Relaxed point defects in MgCd4Se5 (I-4)

Each is one defect in a periodic cell, named by the atoms that it adds and removes. Nearby atoms may have rearranged, and its site needn't be the most stable one. Unless it was free, the lattice is the bulk crystal's, which may come from another functional.

One interstitial Ni atom (Cd20Mg5NiSe25, charge +2, atomic moments summing to 1.8 μB), loosely relaxed in r2SCAN+rVV10:
51
Lattice="0 9.5887 0 -9.5887 0 0 -4.7944 4.7944 15.1634" pbc="T T T"
Cd -5.766 1.919 0.038
Cd -7.689 5.76 0.041
Mg -0.032 9.564 0.015
Cd -1.977 3.814 0.053
Se -7.75 0.929 1.454
Se -9.608 4.768 1.53
Se -1.905 8.629 1.457
Se -3.901 2.908 1.588
Se -5.75 6.68 1.56
Cd -8.626 2.842 3.045
Mg -4.814 4.806 3.01
Cd -0.957 6.727 3.01
Cd -6.773 8.63 2.996
Cd -2.866 10.533 2.996
Se -6.664 3.874 4.515
Se -2.91 5.689 4.47
Se -4.835 9.602 4.507
Se -10.545 1.847 4.583
Se -8.685 7.734 4.615
Cd -3.918 7.61 5.878
Cd -1.936 3.807 6.018
Cd -7.75 5.725 5.978
Mg -9.674 9.576 6.049
Cd -5.804 11.492 6.035
Se -7.809 10.543 7.487
Se -3.891 2.903 7.565
Se -9.6 4.779 7.574
Se -11.596 8.593 7.599
Se -5.668 6.719 7.723
Mg -4.841 4.673 9.084
Ni -3.82 7.716 9.089
Cd -6.954 8.685 9.059
Cd -2.898 10.677 9.128
Cd -8.661 12.44 9.1
Cd -10.474 6.642 9.151
Se -12.623 5.827 10.542
Se -6.683 3.775 10.56
Se -4.812 9.427 10.554
Se -8.691 7.691 10.717
Se -10.553 11.486 10.665
Cd -7.646 5.685 12.106
Mg -9.634 9.593 12.138
Cd -5.84 11.499 12.206
Cd -11.533 13.371 12.217
Cd -13.454 7.652 12.403
Se -9.61 4.812 13.627
Se -7.759 10.472 13.614
Se -5.816 6.628 13.739
Se -11.452 8.678 13.653
Se -13.5 12.481 13.671
Cd -8.662 12.445 15.157

One interstitial Ni atom (Cd20Mg5NiSe25, charge +1, atomic moments summing to 0.9 μB), relaxed in r2SCAN+rVV10:
51
Lattice="0 9.5887 0 -9.5887 0 0 -4.7944 4.7944 15.1634" pbc="T T T"
Cd -5.778 1.921 0.015
Cd -1.977 3.83 0.047
Cd -7.685 5.762 0.012
Mg -0.03 9.568 0.028
Se -7.738 0.924 1.466
Se -9.608 4.794 1.516
Se -5.736 6.662 1.534
Se -1.903 8.634 1.469
Se -3.905 2.906 1.577
Cd -2.862 0.956 3.014
Cd -8.615 2.872 3.026
Mg -4.803 4.807 3.018
Cd -10.544 6.735 3.042
Cd -6.723 8.617 2.993
Se -6.658 3.874 4.511
Se -2.919 5.716 4.482
Se -4.8 9.571 4.524
Se -10.514 1.875 4.561
Se -8.625 7.704 4.59
Cd -5.745 1.914 6.026
Cd -1.916 3.831 6.016
Cd -7.71 5.719 6.043
Cd -3.795 7.66 6.012
Mg -9.56 9.602 6.003
Se -11.424 8.664 7.469
Se -7.723 10.545 7.506
Se -3.845 2.893 7.568
Se -9.6 4.787 7.593
Se -5.655 6.663 7.668
Cd -10.571 6.746 9.049
Cd -12.404 10.549 9.008
Mg -4.839 4.65 9.073
Cd -6.916 8.639 9.071
Cd -8.666 12.428 9.099
Ni -4.523 7.463 9.665
Se -12.584 5.762 10.497
Se -6.697 3.804 10.568
Se -4.77 9.587 10.564
Se -8.736 7.696 10.682
Se -10.571 11.483 10.652
Cd -7.671 5.73 12.096
Mg -9.653 9.599 12.12
Cd -5.857 11.505 12.2
Cd -11.577 13.385 12.167
Cd -13.469 7.613 12.318
Se -9.634 4.805 13.608
Se -11.487 8.66 13.619
Se -7.784 10.476 13.615
Se -5.815 6.632 13.742
Se -13.514 12.493 13.681
Cd -8.655 12.467 15.144

One interstitial Ni atom (Cd20Mg5NiSe25, charge +3, atomic moments summing to 2.5 μB), relaxed in r2SCAN+rVV10:
51
Lattice="0 9.5887 0 -9.5887 0 0 -4.7944 4.7944 15.1634" pbc="T T T"
Cd -1.966 3.829 0.034
Cd -7.691 5.762 0.038
Cd -3.87 7.648 -0.001
Mg -0.036 9.567 0.025
Cd -5.788 1.926 0.055
Se -7.764 0.936 1.472
Se -9.608 4.768 1.529
Se -1.911 8.627 1.46
Se -3.89 2.912 1.563
Se -5.755 6.68 1.557
Cd -2.875 0.958 2.984
Mg -4.826 4.794 2.998
Cd -0.965 6.727 3.007
Cd -6.786 8.629 2.996
Cd -8.66 2.843 3.064
Se -6.665 3.846 4.507
Se -2.908 5.666 4.454
Se -4.845 9.616 4.49
Se -10.565 1.827 4.608
Se -8.695 7.728 4.622
Cd -3.885 7.628 5.81
Cd -7.751 5.706 5.941
Cd -1.946 3.805 6.028
Cd -5.831 11.477 6.05
Mg -9.68 9.559 6.071
Se -7.81 10.504 7.516
Se -3.914 2.915 7.56
Se -9.578 4.756 7.556
Se -5.616 6.723 7.7
Se -11.686 8.525 7.67
Mg -4.852 4.673 9.102
Cd -10.387 6.646 9.123
Ni -3.896 7.696 9.132
Cd -6.91 8.659 9.082
Cd -12.451 10.712 9.094
Cd -8.641 12.435 9.099
Se -12.583 5.857 10.483
Se -6.696 3.803 10.575
Se -4.775 9.464 10.561
Se -8.664 7.703 10.732
Se -10.544 11.5 10.658
Cd -7.667 5.697 12.148
Mg -9.645 9.607 12.143
Cd -5.847 11.547 12.223
Cd -11.521 13.371 12.21
Cd -13.436 7.627 12.379
Se -9.628 4.813 13.646
Se -11.459 8.674 13.65
Se -7.756 10.483 13.604
Se -5.798 6.634 13.731
Se -13.489 12.493 13.668

One interstitial Ni atom (Cd40Mg10NiSe50), loosely relaxed in r2SCAN+rVV10:
101
Lattice="-9.5887 -9.5887 -6.0654 -14.3831 4.7944 -3.0327 9.5887 0 -12.1308" pbc="T T T"
Se -12.525 -3.851 -19.769
Cd -5.739 -7.645 -18.188
Cd -11.576 -5.785 -18.246
Cd -7.687 -3.865 -18.226
Mg -9.572 -0.002 -18.183
Se -9.637 -4.829 -16.732
Se -11.455 -0.927 -16.731
Se -7.696 0.949 -16.724
Se -3.822 -6.682 -16.645
Se -5.811 -3.008 -16.558
Cd -2.845 -8.627 -15.151
Cd -8.636 -6.734 -15.201
Cd 0.968 -6.717 -15.158
Mg -4.696 -4.815 -15.157
Cd -10.562 -2.896 -15.201
Cd -0.926 -2.85 -15.151
Cd -2.829 0.995 -15.19
Mg -14.381 -4.785 -15.145
Cd -6.683 -0.845 -15.11
Ni -7.173 -3.337 -14.494
Se -6.68 -5.635 -13.796
Se -16.263 -5.709 -13.687
Se -12.509 -3.859 -13.689
Se -2.875 -3.851 -13.674
Se -6.662 3.869 -13.686
Se -0.914 -7.71 -13.59
Se -8.73 -1.86 -13.609
Se 0.964 -1.87 -13.595
Se -4.733 0.066 -13.614
Se -0.904 1.867 -13.611
Cd -5.76 -7.545 -12.133
Cd -11.491 -5.736 -12.144
Cd -1.886 -5.741 -12.121
Cd -17.245 -3.809 -12.14
Cd 1.963 -3.832 -12.129
Cd -13.399 -1.931 -12.12
Cd -3.847 -1.934 -12.134
Cd 5.762 -1.921 -12.119
Mg -9.573 0.026 -12.097
Mg 0.012 -0.006 -12.128
Cd -5.76 1.963 -12.095
Cd -7.619 -3.771 -11.981
Se -7.696 -8.608 -10.679
Se -1.867 -0.93 -10.659
Se 1.893 0.918 -10.668
Se -13.424 -6.642 -10.572
Se -3.849 -6.621 -10.568
Se -19.174 -4.775 -10.615
Se -9.584 -4.777 -10.581
Se 0.033 -4.777 -10.593
Se -15.305 -2.914 -10.572
Se 3.884 -2.917 -10.552
Se -11.449 -0.922 -10.648
Se -7.717 0.959 -10.634
Se -5.669 -2.876 -10.468
Se -3.865 2.93 -10.541
Cd -8.61 -6.715 -9.075
Mg -14.369 -4.782 -9.099
Cd -20.138 -2.851 -9.081
Cd -10.567 -2.843 -9.06
Cd -0.933 -2.838 -9.08
Cd -16.295 -0.965 -9.086
Cd 2.882 -0.953 -9.083
Cd -6.726 -0.91 -9.051
Cd -12.45 0.954 -9.077
Cd -2.838 0.968 -9.095
Cd -8.648 2.909 -9.088
Mg -4.751 -4.776 -9.043
Se -16.239 -5.734 -7.645
Se -6.649 -5.711 -7.615
Se -12.53 -3.842 -7.593
Se -2.875 -3.847 -7.594
Se -4.772 0.034 -7.553
Se 4.783 0.066 -7.562
Se -10.509 -7.711 -7.543
Se -18.237 -1.869 -7.531
Se -8.659 -1.862 -7.518
Se 0.958 -1.866 -7.511
Se -14.377 -0.01 -7.543
Se -10.521 1.89 -7.525
Se -0.907 1.886 -7.533
Mg -9.595 -9.581 -6.068
Cd -11.499 -5.75 -6.081
Cd -7.632 -3.815 -6.059
Mg -9.603 0.009 -6.058
Mg 0.026 0.021 -6.065
Cd -15.331 1.959 -6.065
Cd -11.517 3.875 -6.088
Cd -13.47 -1.944 -5.986
Cd -3.812 -1.913 -6.049
Cd -5.75 1.966 -6.044
Se -9.574 -4.783 -4.553
Se -11.471 -0.939 -4.584
Se -1.846 -0.908 -4.597
Se -7.715 0.932 -4.604
Se -5.697 -2.917 -4.492
Se -13.437 2.951 -4.515
Cd -6.712 -0.95 -3.044
Cd -2.849 0.978 -3.046
Cd -8.615 2.869 -3.044
Se -4.777 0.009 -1.521
